Relaxed structures from a DFT study of N on Se's site in free-standing monolayer WSe2 (2H) under 2% biaxial compression

They can include metastable forms and reference structures, such as a clean host or a free molecule. Learned potentials proposed many of the starting structures, and made any amorphous part.

A slab (NSe71W36, charge +2, net moment 3 μB), relaxed in r2SCAN+rVV10:
108
Lattice="19.3992 0 0 -9.6996 16.8002 0 0 0 19" pbc="T T F"
Se 0.001 1.865 7.646
Se 3.249 1.869 7.893
Se 6.477 1.864 7.943
Se 12.923 1.864 7.944
Se 16.151 1.869 7.892
Se -1.627 4.677 7.892
Se 1.628 4.677 7.893
Se 4.859 4.67 7.941
Se 14.541 4.67 7.941
Se -3.237 7.474 7.943
Se 0.001 7.483 7.924
Se 3.238 7.474 7.943
Se -6.461 13.057 7.944
Se 6.461 13.057 7.944
Se 9.7 13.055 7.941
Se -8.078 15.85 7.893
Se 8.079 15.85 7.893
Se -4.834 15.856 7.924
Se 4.835 15.856 7.924
Se 9.7 1.868 7.966
Se 8.087 4.667 7.966
Se 11.314 4.667 7.966
Se 6.47 7.467 7.966
Se 9.7 7.465 7.975
Se 12.93 7.467 7.966
Se -4.852 10.264 7.966
Se -1.618 10.27 7.955
Se 1.619 10.27 7.956
Se 4.853 10.264 7.966
Se 8.084 10.261 7.966
Se 11.316 10.261 7.966
Se -3.229 13.062 7.956
Se 0.001 13.065 7.959
Se 3.23 13.062 7.956
Se -1.611 15.864 7.956
Se 1.612 15.864 7.956
W 0 0.115 9.513
W -1.515 2.74 9.513
W 1.516 2.74 9.514
W 3.229 0.001 9.584
W 6.46 -0.001 9.635
W 12.94 -0.001 9.635
W 16.171 0.001 9.585
W 4.843 2.794 9.617
W 14.558 2.794 9.617
W -3.225 5.594 9.617
W 0.001 5.594 9.584
W 3.226 5.594 9.617
W -1.613 8.392 9.635
W 1.614 8.392 9.635
W 0 11.197 9.649
W -8.083 14.008 9.617
W -4.854 14.004 9.635
W -1.618 13.999 9.649
W 1.619 14 9.649
W 4.855 14.004 9.635
W 8.083 14.007 9.617
W 8.075 2.798 9.653
W 11.325 2.798 9.653
W 6.462 5.596 9.652
W 9.7 5.595 9.663
W 12.938 5.596 9.652
W -4.845 8.391 9.653
W 4.845 8.391 9.653
W 8.081 8.4 9.663
W 11.319 8.4 9.663
W -6.47 11.206 9.653
W -3.232 11.199 9.651
W 3.233 11.199 9.651
W 6.471 11.206 9.653
W 9.7 11.204 9.652
W 0.001 16.798 9.651
N 0 1.865 10.464
Se 3.146 1.87 11.256
Se 6.44 1.862 11.33
Se 9.7 1.865 11.342
Se 12.961 1.862 11.33
Se 16.255 1.87 11.257
Se -1.576 4.587 11.256
Se 1.577 4.587 11.256
Se 4.823 4.65 11.319
Se 14.577 4.65 11.319
Se 8.074 4.661 11.349
Se 11.326 4.661 11.349
Se -3.216 7.443 11.33
Se 0 7.432 11.312
Se 3.217 7.443 11.33
Se 6.458 7.46 11.349
Se 12.942 7.46 11.349
Se -4.849 10.265 11.342
Se -1.615 10.254 11.337
Se 1.615 10.254 11.337
Se 4.85 10.265 11.342
Se 8.084 10.275 11.349
Se 11.316 10.275 11.349
Se -6.477 13.09 11.33
Se -3.241 13.072 11.337
Se 0 13.065 11.34
Se 3.242 13.072 11.337
Se 6.478 13.09 11.33
Se 9.7 13.096 11.319
Se -8.131 15.939 11.256
Se -4.878 15.882 11.313
Se -1.626 15.869 11.337
Se 1.627 15.869 11.337
Se 4.879 15.882 11.313
Se 8.131 15.939 11.256
Se 9.7 7.465 11.354

A slab (NSe71W36, charge +2, net moment 1 μB), relaxed in r2SCAN+rVV10:
108
Lattice="19.3992 0 0 -9.6996 16.8002 0 0 0 19" pbc="T T F"
Se 0.002 1.865 7.646
Se 3.258 1.867 7.912
Se 6.485 1.859 7.945
Se 12.923 1.863 7.949
Se 16.146 1.863 7.899
Se -1.624 4.685 7.897
Se 1.626 4.679 7.915
Se 14.542 4.672 7.948
Se -3.237 7.477 7.95
Se -0.001 7.492 7.93
Se 3.24 7.483 7.945
Se -6.451 13.054 7.948
Se 6.455 13.053 7.946
Se 9.7 13.061 7.948
Se -8.071 15.844 7.908
Se 8.077 15.85 7.912
Se -4.829 15.854 7.928
Se 4.827 15.854 7.928
Se 9.7 1.869 7.965
Se 4.852 4.669 7.951
Se 8.087 4.668 7.97
Se 11.314 4.666 7.966
Se 6.469 7.466 7.968
Se 9.7 7.466 7.974
Se 12.932 7.468 7.966
Se -4.852 10.266 7.965
Se -1.616 10.274 7.957
Se 1.618 10.272 7.958
Se 4.852 10.266 7.968
Se 8.085 10.263 7.967
Se 11.316 10.261 7.969
Se -3.228 13.06 7.959
Se 0 13.067 7.961
Se 3.229 13.061 7.957
Se -1.609 15.864 7.96
Se 1.608 15.862 7.957
W 0.01 0.115 9.529
W 1.517 2.733 9.533
W -1.535 2.753 9.518
W 4.864 2.791 9.625
W 14.562 2.792 9.62
W -3.218 5.592 9.62
W -0.002 5.605 9.593
W 3.222 5.613 9.625
W -1.616 8.401 9.639
W 1.618 8.396 9.639
W -8.072 13.996 9.623
W -4.847 14.007 9.641
W 4.851 14.003 9.639
W 8.07 14.003 9.624
W -6.463 16.795 9.593
W -3.238 16.796 9.64
W 3.233 16.797 9.639
W 6.461 16.796 9.593
W 9.701 0.002 9.653
W 8.077 2.796 9.655
W 11.322 2.797 9.654
W 6.459 5.594 9.654
W 9.704 5.599 9.663
W 12.934 5.599 9.652
W -4.845 8.398 9.654
W 4.848 8.394 9.656
W 8.08 8.401 9.663
W 11.32 8.396 9.663
W -6.468 11.204 9.655
W -3.231 11.196 9.653
W 0.001 11.2 9.651
W 3.23 11.201 9.653
W 6.472 11.203 9.655
W 9.7 11.208 9.654
W -1.617 13.998 9.652
W 1.618 13.997 9.651
N -0.006 1.87 10.423
Se 3.169 1.866 11.257
Se 6.453 1.857 11.339
Se 9.701 1.867 11.346
Se 12.957 1.862 11.33
Se 16.243 1.864 11.259
Se -1.576 4.599 11.262
Se 1.578 4.605 11.255
Se 4.823 4.652 11.323
Se 8.079 4.662 11.347
Se 11.326 4.66 11.35
Se 14.574 4.653 11.318
Se -3.219 7.447 11.33
Se -0.003 7.447 11.319
Se 3.222 7.457 11.339
Se 6.46 7.46 11.35
Se 12.943 7.461 11.35
Se -4.849 10.266 11.346
Se -1.613 10.26 11.341
Se 1.615 10.259 11.34
Se 4.849 10.268 11.344
Se 11.316 10.272 11.348
Se -6.467 13.083 11.336
Se -3.237 13.068 11.34
Se 0 13.067 11.344
Se 3.239 13.071 11.341
Se 6.469 13.082 11.336
Se 9.699 13.096 11.323
Se -8.118 15.924 11.26
Se -4.868 15.877 11.323
Se -1.621 15.868 11.339
Se 1.622 15.866 11.34
Se 4.865 15.878 11.319
Se 8.12 15.93 11.254
Se 9.7 7.466 11.354
Se 8.085 10.274 11.351

A slab (NSe71W36, charge +1), relaxed in r2SCAN+rVV10:
108
Lattice="19.3992 0 0 -9.6996 16.8002 0 0 0 19" pbc="T T F"
Se 0.002 1.865 7.648
Se 3.259 1.867 7.906
Se 6.484 1.862 7.947
Se 16.145 1.866 7.896
Se -1.625 4.684 7.898
Se 1.626 4.681 7.915
Se 14.541 4.672 7.946
Se 0 7.492 7.928
Se 3.238 7.481 7.947
Se -6.452 13.053 7.946
Se 6.454 13.054 7.945
Se -8.071 15.846 7.912
Se -4.829 15.855 7.931
Se 4.829 15.855 7.928
Se 8.076 15.85 7.917
Se 9.701 1.869 7.965
Se 12.922 1.865 7.952
Se 4.855 4.669 7.951
Se 8.086 4.669 7.97
Se 11.314 4.669 7.966
Se -3.236 7.477 7.952
Se 6.469 7.468 7.968
Se 9.7 7.466 7.975
Se 12.931 7.468 7.965
Se -4.851 10.265 7.966
Se -1.618 10.274 7.957
Se 1.618 10.275 7.959
Se 4.852 10.265 7.969
Se 8.083 10.264 7.97
Se 11.316 10.263 7.971
Se -3.228 13.063 7.96
Se 0 13.067 7.961
Se 3.227 13.062 7.96
Se 9.701 13.063 7.952
Se -1.611 15.865 7.96
Se 1.609 15.865 7.957
W 0.008 0.125 9.534
W 1.523 2.733 9.529
W -1.539 2.752 9.517
W 3.237 0 9.593
W 6.463 -0.001 9.64
W 16.159 0.002 9.592
W 4.857 2.792 9.623
W 14.564 2.796 9.619
W -3.22 5.589 9.619
W -0.004 5.607 9.593
W 3.224 5.608 9.625
W -1.612 8.4 9.638
W 1.615 8.398 9.639
W -8.067 13.994 9.625
W -4.852 14.004 9.64
W 4.852 14.003 9.638
W 8.067 13.998 9.626
W 3.235 16.795 9.638
W 9.7 0.001 9.652
W 8.08 2.797 9.654
W 11.32 2.801 9.653
W 6.46 5.598 9.654
W 9.702 5.598 9.662
W 12.937 5.598 9.651
W -4.849 8.396 9.653
W 4.846 8.394 9.655
W 8.081 8.4 9.663
W 11.32 8.399 9.662
W -6.466 11.205 9.655
W -3.233 11.199 9.653
W -0.002 11.2 9.651
W 3.233 11.2 9.653
W 6.47 11.208 9.655
W 9.699 11.208 9.654
W -1.615 14 9.651
W 1.616 14.003 9.651
N -0.002 1.87 10.426
Se 3.166 1.867 11.26
Se 6.452 1.861 11.335
Se 9.702 1.867 11.343
Se 12.957 1.863 11.325
Se 16.244 1.868 11.262
Se -1.577 4.598 11.26
Se 1.577 4.604 11.253
Se 4.825 4.652 11.322
Se 8.077 4.663 11.346
Se 11.325 4.663 11.347
Se 14.573 4.653 11.318
Se -3.218 7.448 11.325
Se -0.002 7.447 11.319
Se 3.219 7.456 11.336
Se 6.459 7.462 11.349
Se 12.941 7.46 11.348
Se -4.848 10.265 11.343
Se -1.616 10.26 11.339
Se 1.614 10.261 11.338
Se 4.85 10.267 11.343
Se 8.084 10.274 11.347
Se 11.316 10.273 11.346
Se -6.467 13.081 11.338
Se -3.237 13.071 11.337
Se 0.001 13.067 11.342
Se 3.237 13.072 11.337
Se 6.467 13.083 11.338
Se 9.701 13.097 11.322
Se -8.116 15.925 11.258
Se -4.867 15.878 11.319
Se -1.622 15.869 11.338
Se 1.622 15.87 11.339
Se 4.867 15.879 11.318
Se 8.116 15.929 11.252
Se 9.701 7.466 11.352

A slab (NSe71W36, net moment 1 μB), relaxed in r2SCAN+rVV10:
108
Lattice="19.3992 0 0 -9.6996 16.8002 0 0 0 19" pbc="T T F"
Se 0.001 1.866 7.651
Se 3.249 1.87 7.895
Se 6.475 1.866 7.946
Se 12.925 1.866 7.946
Se 16.152 1.87 7.895
Se -1.626 4.677 7.895
Se 1.628 4.677 7.895
Se 4.858 4.671 7.942
Se 14.542 4.671 7.942
Se -3.237 7.474 7.946
Se 0.001 7.484 7.925
Se 3.238 7.474 7.946
Se -6.461 13.059 7.946
Se 6.462 13.059 7.946
Se 9.7 13.057 7.942
Se -8.078 15.852 7.895
Se -4.834 15.858 7.925
Se 4.835 15.857 7.925
Se 8.079 15.852 7.895
Se 9.7 1.869 7.964
Se 8.086 4.668 7.966
Se 11.314 4.668 7.966
Se 6.47 7.468 7.966
Se 9.7 7.466 7.973
Se 12.93 7.468 7.966
Se -4.852 10.265 7.964
Se -1.618 10.271 7.956
Se 1.619 10.271 7.956
Se 4.853 10.265 7.964
Se 8.083 10.263 7.966
Se 11.317 10.263 7.966
Se -3.229 13.063 7.956
Se 0.001 13.066 7.958
Se 3.23 13.063 7.956
Se -1.611 15.865 7.956
Se 1.612 15.865 7.956
W 0 0.112 9.516
W -1.519 2.743 9.516
W 1.52 2.743 9.516
W 3.23 0.002 9.584
W 6.46 -0.001 9.633
W 9.7 0 9.648
W 12.94 -0.001 9.633
W 16.17 0.002 9.584
W 4.84 2.796 9.617
W 14.561 2.797 9.616
W -3.225 5.592 9.616
W 0 5.595 9.584
W 3.226 5.592 9.617
W 6.462 5.596 9.649
W 12.938 5.597 9.649
W -1.613 8.394 9.633
W 1.614 8.394 9.633
W -3.233 11.199 9.648
W 0 11.199 9.646
W 3.234 11.199 9.648
W 9.7 11.206 9.649
W -8.085 14.01 9.616
W -4.853 14.006 9.633
W -1.617 14 9.646
W 1.618 14 9.646
W 4.854 14.006 9.633
W 8.086 14.01 9.616
W 8.077 2.798 9.65
W 11.323 2.798 9.65
W 9.7 5.598 9.66
W -4.845 8.395 9.65
W 4.846 8.395 9.65
W 8.082 8.4 9.66
W 11.318 8.4 9.66
W -6.467 11.206 9.65
W 6.468 11.206 9.65
N 0 1.866 10.458
Se 3.148 1.869 11.255
Se 6.44 1.864 11.325
Se 9.7 1.866 11.338
Se 12.96 1.864 11.324
Se 16.253 1.869 11.255
Se -1.576 4.59 11.255
Se 1.577 4.59 11.255
Se 4.824 4.651 11.317
Se 8.075 4.662 11.343
Se 11.325 4.662 11.343
Se 14.576 4.651 11.317
Se -3.217 7.444 11.324
Se 0 7.434 11.309
Se 3.218 7.444 11.325
Se 6.459 7.461 11.343
Se 9.7 7.466 11.349
Se 12.942 7.461 11.343
Se -4.849 10.266 11.338
Se -1.615 10.256 11.331
Se 1.616 10.256 11.331
Se 4.85 10.267 11.338
Se 8.084 10.276 11.342
Se 11.316 10.276 11.342
Se -6.477 13.091 11.325
Se -3.241 13.073 11.331
Se 0.001 13.066 11.335
Se 3.242 13.073 11.331
Se 6.478 13.091 11.325
Se 9.7 13.096 11.317
Se -8.128 15.939 11.255
Se -4.877 15.882 11.309
Se -1.625 15.87 11.331
Se 1.626 15.87 11.331
Se 4.878 15.882 11.309
Se 8.129 15.939 11.255

A slab (NSe71W36, charge +1), relaxed in HSE06:
108
Lattice="19.3288 0 0 -9.6644 16.7392 0 0 0 19" pbc="T T F"
Se 0 1.86 7.655
Se 3.245 1.857 7.91
Se 6.46 1.855 7.949
Se 12.87 1.855 7.949
Se 16.085 1.857 7.91
Se -1.619 4.671 7.911
Se 1.62 4.671 7.911
Se 4.838 4.652 7.949
Se 14.492 4.652 7.949
Se -3.225 7.455 7.95
Se 0.001 7.468 7.93
Se 3.227 7.455 7.95
Se -6.43 13.007 7.949
Se 6.431 13.007 7.949
Se 9.665 13.014 7.949
Se -8.039 15.789 7.91
Se -4.807 15.795 7.929
Se 4.808 15.795 7.929
Se 8.04 15.789 7.91
Se 9.665 1.862 7.966
Se 8.057 4.651 7.969
Se 11.273 4.651 7.968
Se 6.446 7.441 7.969
Se 9.665 7.439 7.974
Se 12.884 7.441 7.968
Se -4.833 10.228 7.966
Se -1.612 10.238 7.959
Se 1.613 10.238 7.959
Se 4.835 10.228 7.966
Se 8.054 10.226 7.969
Se 11.275 10.226 7.968
Se -3.214 13.014 7.959
Se 0.001 13.019 7.961
Se 3.215 13.014 7.959
Se -1.602 15.806 7.959
Se 1.603 15.806 7.959
W 0 0.105 9.525
W -1.518 2.736 9.527
W 1.519 2.737 9.526
W 9.665 0.001 9.649
W 4.833 2.78 9.62
W 14.497 2.781 9.62
W -3.213 5.584 9.62
W 0.001 5.59 9.592
W 3.214 5.584 9.62
W 6.437 5.576 9.649
W 12.893 5.576 9.649
W -1.607 8.37 9.636
W 1.609 8.37 9.636
W -3.222 11.159 9.649
W 0 11.16 9.648
W 3.223 11.159 9.649
W 9.665 11.166 9.649
W -1.609 13.949 9.647
W 1.61 13.949 9.647
W -8.044 13.953 9.619
W -4.83 13.951 9.636
W 4.831 13.951 9.636
W 8.046 13.954 9.619
W -6.433 16.734 9.591
W -3.222 16.736 9.636
W 3.223 16.736 9.636
W 6.434 16.734 9.591
W 8.051 2.789 9.65
W 11.279 2.789 9.65
W 9.665 5.578 9.658
W -4.829 8.367 9.65
W 4.83 8.367 9.651
W 8.053 8.37 9.658
W 11.277 8.37 9.658
W -6.443 11.163 9.65
W 6.444 11.163 9.651
N 0 1.859 10.405
Se -8.082 15.867 11.25
Se 3.156 1.856 11.251
Se 6.428 1.854 11.325
Se 9.665 1.86 11.337
Se 12.902 1.854 11.325
Se 16.173 1.856 11.251
Se -1.575 4.595 11.251
Se 1.576 4.595 11.251
Se 4.808 4.635 11.314
Se 8.047 4.646 11.339
Se 11.283 4.646 11.339
Se 14.521 4.635 11.314
Se -3.208 7.429 11.325
Se 0.001 7.425 11.314
Se 3.209 7.429 11.325
Se 6.437 7.435 11.339
Se 9.665 7.439 11.345
Se 12.893 7.435 11.339
Se -4.832 10.229 11.337
Se -1.609 10.224 11.331
Se 1.61 10.224 11.331
Se 4.833 10.229 11.337
Se 8.055 10.237 11.339
Se 11.275 10.237 11.339
Se -6.445 13.035 11.325
Se -3.225 13.023 11.331
Se 0.001 13.019 11.335
Se 3.226 13.023 11.331
Se 6.446 13.035 11.325
Se 9.665 13.048 11.314
Se -4.845 15.817 11.313
Se -1.615 15.81 11.331
Se 1.616 15.811 11.331
Se 4.846 15.817 11.313
Se 8.083 15.867 11.25

A slab (NSe71W36, net moment 1 μB), relaxed in HSE06:
108
Lattice="19.3288 0 0 -9.6644 16.7392 0 0 0 19" pbc="T T F"
Se 0 1.859 7.661
Se 3.236 1.863 7.894
Se 6.451 1.86 7.944
Se 12.878 1.859 7.944
Se 16.093 1.862 7.894
Se -1.62 4.661 7.894
Se 1.621 4.662 7.894
Se 4.84 4.654 7.939
Se 14.489 4.654 7.94
Se -3.225 7.446 7.944
Se 3.226 7.447 7.944
Se 0 7.458 7.923
Se -6.439 13.012 7.945
Se 6.439 13.012 7.944
Se 9.665 13.01 7.94
Se -8.048 15.795 7.894
Se -4.816 15.8 7.923
Se 4.816 15.8 7.923
Se 8.049 15.794 7.895
Se 9.664 1.862 7.961
Se 8.057 4.651 7.964
Se 11.273 4.651 7.964
Se 6.446 7.441 7.964
Se 9.665 7.439 7.971
Se 12.883 7.441 7.964
Se -4.835 10.228 7.961
Se -1.612 10.234 7.953
Se 1.613 10.235 7.954
Se 4.835 10.228 7.961
Se 8.054 10.226 7.964
Se 11.275 10.226 7.964
Se -3.218 13.015 7.953
Se 0 13.019 7.956
Se 3.218 13.016 7.954
Se -1.606 15.808 7.954
Se 1.605 15.808 7.953
W 0.001 0.108 9.513
W -1.518 2.736 9.512
W 1.517 2.736 9.514
W 3.219 0.001 9.58
W 6.436 0 9.628
W 9.664 0.001 9.642
W 12.892 -0.001 9.628
W 16.11 0.001 9.58
W 4.821 2.788 9.611
W 8.048 2.788 9.644
W 11.281 2.788 9.644
W 14.509 2.787 9.611
W -3.213 5.57 9.611
W 0 5.577 9.58
W 3.214 5.571 9.611
W 6.438 5.577 9.643
W 12.892 5.576 9.643
W -4.828 8.366 9.644
W -1.607 8.364 9.628
W 1.608 8.364 9.628
W 4.828 8.366 9.644
W -6.444 11.165 9.644
W -3.222 11.159 9.642
W 0 11.159 9.64
W 3.223 11.159 9.643
W 6.444 11.165 9.645
W 9.664 11.165 9.643
W -1.612 13.95 9.64
W 1.612 13.95 9.64
W -8.057 13.961 9.611
W -4.835 13.955 9.628
W 4.835 13.955 9.628
W 8.057 13.96 9.612
W 9.665 5.578 9.654
W 8.053 8.37 9.654
W 11.277 8.37 9.654
N 0.001 1.86 10.451
Se 3.139 1.862 11.248
Se 16.191 1.861 11.248
Se -1.571 4.576 11.248
Se 1.572 4.578 11.247
Se -8.096 15.88 11.248
Se 8.097 15.88 11.247
Se 6.416 1.858 11.314
Se 9.664 1.859 11.328
Se 12.913 1.857 11.314
Se 4.807 4.635 11.308
Se 8.046 4.645 11.332
Se 11.284 4.645 11.332
Se 14.522 4.635 11.308
Se -3.206 7.417 11.314
Se 0 7.41 11.3
Se 3.206 7.418 11.315
Se 6.435 7.435 11.333
Se 9.665 7.439 11.339
Se 12.894 7.434 11.333
Se -4.832 10.23 11.329
Se -1.609 10.22 11.322
Se 1.61 10.22 11.322
Se 4.832 10.23 11.329
Se 8.054 10.239 11.333
Se 11.275 10.239 11.333
Se -6.454 13.044 11.315
Se -3.229 13.025 11.322
Se 0 13.019 11.326
Se 3.229 13.025 11.322
Se 6.454 13.043 11.315
Se 9.665 13.048 11.308
Se -4.858 15.824 11.3
Se -1.62 15.813 11.322
Se 1.619 15.813 11.322
Se 4.858 15.824 11.3

A slab (NSe71W36, charge -1), relaxed in r2SCAN+rVV10:
108
Lattice="19.3992 0 0 -9.6996 16.8002 0 0 0 19" pbc="T T F"
Se 0 1.867 7.647
Se 3.24 1.877 7.895
Se 6.469 1.868 7.95
Se 12.931 1.868 7.95
Se 16.16 1.877 7.895
Se -1.628 4.667 7.895
Se 1.629 4.667 7.895
Se 4.863 4.674 7.943
Se 14.538 4.673 7.943
Se -3.235 7.468 7.95
Se 0.001 7.475 7.93
Se 3.236 7.468 7.95
Se -6.466 13.063 7.949
Se 6.467 13.063 7.95
Se 9.7 13.052 7.943
Se -8.088 15.856 7.895
Se -4.842 15.862 7.929
Se 4.843 15.862 7.93
Se 8.089 15.856 7.895
Se 9.7 1.869 7.97
Se 8.087 4.667 7.972
Se 11.313 4.667 7.972
Se 6.47 7.469 7.972
Se 9.7 7.466 7.98
Se 12.931 7.469 7.972
Se -4.851 10.265 7.97
Se -1.617 10.268 7.962
Se 1.618 10.268 7.962
Se 4.852 10.265 7.97
Se 8.083 10.263 7.972
Se 11.318 10.263 7.972
Se -3.232 13.064 7.961
Se 0.001 13.066 7.965
Se 3.233 13.064 7.962
Se -1.614 15.867 7.961
Se 1.615 15.867 7.962
W 0 0.132 9.516
W -1.502 2.734 9.516
W 1.502 2.734 9.516
W 3.22 0.008 9.584
W 6.455 0.001 9.637
W 12.945 0.001 9.637
W 16.18 0.008 9.585
W 4.836 2.805 9.619
W 14.565 2.805 9.619
W 0.001 5.584 9.585
W 3.231 5.584 9.619
W 16.169 5.585 9.619
W -1.612 8.389 9.637
W 1.613 8.389 9.637
W -4.856 14.009 9.636
W 4.857 14.009 9.637
W 8.095 14.01 9.619
W 11.305 14.01 9.619
W 9.7 0 9.653
W 8.075 2.796 9.654
W 11.325 2.796 9.654
W 6.463 5.597 9.653
W 9.7 5.597 9.665
W 12.937 5.597 9.653
W -4.842 8.394 9.654
W 4.843 8.394 9.654
W 8.082 8.401 9.665
W 11.319 8.401 9.665
W -6.467 11.209 9.654
W -3.233 11.2 9.653
W 0 11.198 9.651
W 3.234 11.2 9.653
W 6.468 11.209 9.654
W 9.7 11.204 9.653
W -1.618 14.001 9.651
W 1.619 14.001 9.651
N 0 1.866 10.513
Se 3.133 1.878 11.26
Se 6.431 1.866 11.327
Se 9.7 1.866 11.341
Se 12.969 1.866 11.327
Se 16.267 1.878 11.26
Se -1.576 4.574 11.26
Se 1.577 4.573 11.26
Se 4.826 4.652 11.321
Se 8.074 4.661 11.347
Se 11.326 4.661 11.347
Se 14.574 4.652 11.321
Se -3.215 7.436 11.327
Se 0 7.422 11.309
Se 3.216 7.436 11.327
Se 6.458 7.461 11.347
Se 12.943 7.461 11.347
Se -4.849 10.267 11.341
Se -1.615 10.253 11.334
Se 1.616 10.253 11.334
Se 4.85 10.267 11.341
Se 8.083 10.277 11.346
Se 11.317 10.277 11.346
Se -6.484 13.097 11.327
Se -3.244 13.075 11.334
Se 0 13.067 11.339
Se 3.245 13.075 11.334
Se 6.485 13.097 11.327
Se 9.7 13.094 11.32
Se -8.143 15.948 11.26
Se -4.888 15.889 11.309
Se -1.629 15.872 11.334
Se 1.63 15.872 11.334
Se 4.889 15.889 11.309
Se 8.144 15.948 11.26
Se 9.7 7.466 11.353

A slab (NSe71W36, charge -1), relaxed in HSE06:
108
Lattice="19.3288 0 0 -9.6644 16.7392 0 0 0 19" pbc="T T F"
Se 0 1.86 7.655
Se 3.227 1.87 7.896
Se 6.445 1.862 7.95
Se 16.101 1.869 7.897
Se 1.622 4.65 7.897
Se -1.622 4.65 7.896
Se 4.845 4.657 7.942
Se 14.485 4.656 7.943
Se 0 7.448 7.93
Se 3.224 7.44 7.95
Se -6.444 13.017 7.95
Se 6.444 13.017 7.95
Se 9.665 13.004 7.942
Se -8.06 15.799 7.896
Se -4.825 15.805 7.93
Se 4.825 15.805 7.931
Se 8.059 15.799 7.897
Se 9.665 1.862 7.969
Se 12.884 1.862 7.951
Se 8.058 4.651 7.971
Se 11.272 4.65 7.971
Se -3.224 7.44 7.95
Se 6.446 7.442 7.971
Se 9.665 7.439 7.978
Se 12.883 7.442 7.971
Se -4.834 10.228 7.969
Se -1.612 10.232 7.961
Se 1.612 10.231 7.961
Se 4.835 10.228 7.969
Se 8.053 10.226 7.971
Se 11.276 10.226 7.971
Se -3.22 13.017 7.961
Se 0 13.019 7.964
Se 3.221 13.017 7.961
Se -1.608 15.809 7.961
Se 1.609 15.809 7.962
W 0 0.131 9.516
W -1.499 2.725 9.515
W 1.497 2.724 9.516
W 3.208 0.007 9.582
W 6.432 0.001 9.633
W 9.665 0.001 9.649
W 12.897 0.001 9.634
W 16.12 0.007 9.584
W 4.818 2.797 9.615
W 8.046 2.787 9.65
W 14.512 2.796 9.617
W 0 5.565 9.583
W 3.221 5.563 9.616
W 6.44 5.578 9.648
W 12.889 5.578 9.649
W 16.109 5.564 9.616
W -1.606 8.359 9.633
W 1.607 8.359 9.633
W -6.444 11.168 9.65
W -3.222 11.159 9.649
W 0 11.157 9.647
W 3.222 11.159 9.649
W 9.665 11.163 9.648
W -4.839 13.958 9.633
W -1.612 13.95 9.647
W 1.613 13.95 9.647
W 4.839 13.958 9.634
W 8.067 13.958 9.616
W 11.262 13.959 9.616
W 11.283 2.787 9.65
W 9.665 5.578 9.66
W -4.826 8.364 9.65
W 4.826 8.364 9.65
W 8.052 8.371 9.66
W 11.277 8.37 9.66
W 6.445 11.168 9.65
N 0 1.86 10.508
Se 3.123 1.872 11.254
Se 6.408 1.86 11.319
Se 9.664 1.86 11.333
Se 12.921 1.86 11.32
Se 16.206 1.871 11.255
Se -1.572 4.56 11.255
Se 1.572 4.558 11.254
Se 4.81 4.636 11.314
Se 8.045 4.644 11.338
Se 11.284 4.644 11.339
Se 14.52 4.637 11.314
Se -3.204 7.41 11.319
Se 0 7.396 11.302
Se 3.205 7.409 11.319
Se 6.434 7.435 11.338
Se 9.665 7.44 11.345
Se 12.895 7.435 11.339
Se -4.832 10.23 11.333
Se -1.609 10.216 11.327
Se 1.61 10.216 11.327
Se 4.832 10.229 11.333
Se 8.054 10.239 11.338
Se 11.276 10.239 11.338
Se -6.461 13.05 11.319
Se -3.233 13.027 11.327
Se 0 13.019 11.331
Se 3.233 13.027 11.327
Se 6.462 13.049 11.319
Se 9.665 13.045 11.314
Se -4.871 15.831 11.302
Se -1.623 15.815 11.327
Se 1.623 15.815 11.327
Se 4.87 15.83 11.303
Se -8.113 15.888 11.254
Se 8.114 15.888 11.255
